Relaxed structures: PtTe2 on HfS3

In the stack, the two sheets are strained by up to about 3% to share a cell.

The stack (Hf18Pt12S54Te24), relaxed in r2SCAN+rVV10:
108
Lattice="10.6249 0 0 3.2955 15.444 0 0 0 26.2146" pbc="T T F"
S 0.859 0.834 7.001
S 4.406 0.835 7.002
S 7.946 0.837 6.998
S 0.848 2.909 6.992
S 4.392 2.909 6.992
S 7.932 2.912 6.995
S 4.321 5.983 7
S 7.862 5.982 7.001
S 11.406 5.98 7.003
S 4.306 8.058 6.994
S 7.852 8.056 6.996
S 11.394 8.055 6.994
S 4.239 11.129 7
S 7.782 11.129 7.002
S 11.324 11.13 7
S 4.228 13.204 6.995
S 7.769 13.204 6.993
S 11.308 13.204 6.991
Hf 2.626 1.875 8.562
Hf 6.168 1.876 8.563
Hf 9.709 1.876 8.563
Hf 2.544 7.023 8.565
Hf 6.085 7.023 8.564
Hf 9.628 7.022 8.565
Hf 6.005 12.171 8.563
Hf 9.546 12.172 8.563
Hf 13.087 12.172 8.563
S 6.127 4.448 9.446
S 2.584 4.452 9.447
S 9.667 4.451 9.446
S 2.506 9.596 9.449
S 6.044 9.596 9.449
S 9.586 9.599 9.449
S 5.965 14.743 9.441
S 9.504 14.744 9.442
S 13.047 14.749 9.441
S 0.854 1.877 10.425
S 4.396 1.877 10.424
S 7.938 1.877 10.425
S 4.315 7.023 10.428
S 7.856 7.024 10.426
S 11.4 7.027 10.431
S 4.234 12.172 10.423
S 7.776 12.17 10.428
S 11.316 12.172 10.424
Hf 4.353 4.448 11.309
Hf 7.893 4.451 11.308
Hf 11.435 4.457 11.308
Hf 4.277 9.596 11.312
Hf 7.818 9.594 11.31
Hf 11.36 9.601 11.311
Hf 4.195 14.749 11.303
Hf 7.734 14.741 11.303
Hf 11.278 14.748 11.3
S 6.199 0.346 12.846
S 13.06 13.699 12.841
S 2.663 0.349 12.852
S 9.739 0.327 12.897
S 2.58 3.408 12.859
S 6.132 3.42 12.896
S 9.669 3.415 12.87
S 2.583 5.482 12.894
S 6.117 5.493 12.869
S 9.653 5.489 12.881
S 2.506 8.568 12.89
S 6.051 8.564 12.893
S 9.601 8.559 12.88
S 2.503 10.641 12.875
S 6.049 10.639 12.866
S 9.58 10.633 12.89
S 5.971 13.719 12.894
S 9.52 13.717 12.878
Te 6.392 1.049 16.42
Te 10.212 2.33 16.414
Te 3.405 3.625 16.415
Te 7.222 4.904 16.408
Te 11.034 6.198 16.401
Te 4.222 7.481 16.398
Te 8.033 8.773 16.402
Te 11.847 10.054 16.406
Te 5.035 11.346 16.408
Te 8.854 12.625 16.413
Te 12.67 13.92 16.425
Te 5.867 15.2 16.425
Pt 0.309 0.169 17.818
Pt 4.126 1.459 17.811
Pt 7.946 2.744 17.812
Pt 1.136 4.035 17.807
Pt 4.956 5.321 17.805
Pt 8.769 6.607 17.8
Pt 1.959 7.893 17.803
Pt 5.772 9.18 17.802
Pt 9.587 10.462 17.809
Pt 2.776 11.752 17.809
Pt 6.596 13.037 17.813
Pt 10.408 14.325 17.815
Te 8.67 0.578 19.211
Te 1.863 1.872 19.209
Te 5.682 3.157 19.207
Te 9.499 4.448 19.205
Te 2.692 5.733 19.203
Te 6.507 7.021 19.203
Te 10.321 8.3 19.205
Te 3.511 9.59 19.205
Te 7.326 10.871 19.208
Te 11.138 12.16 19.211
Te 4.332 13.445 19.212
Te 8.147 14.737 19.211
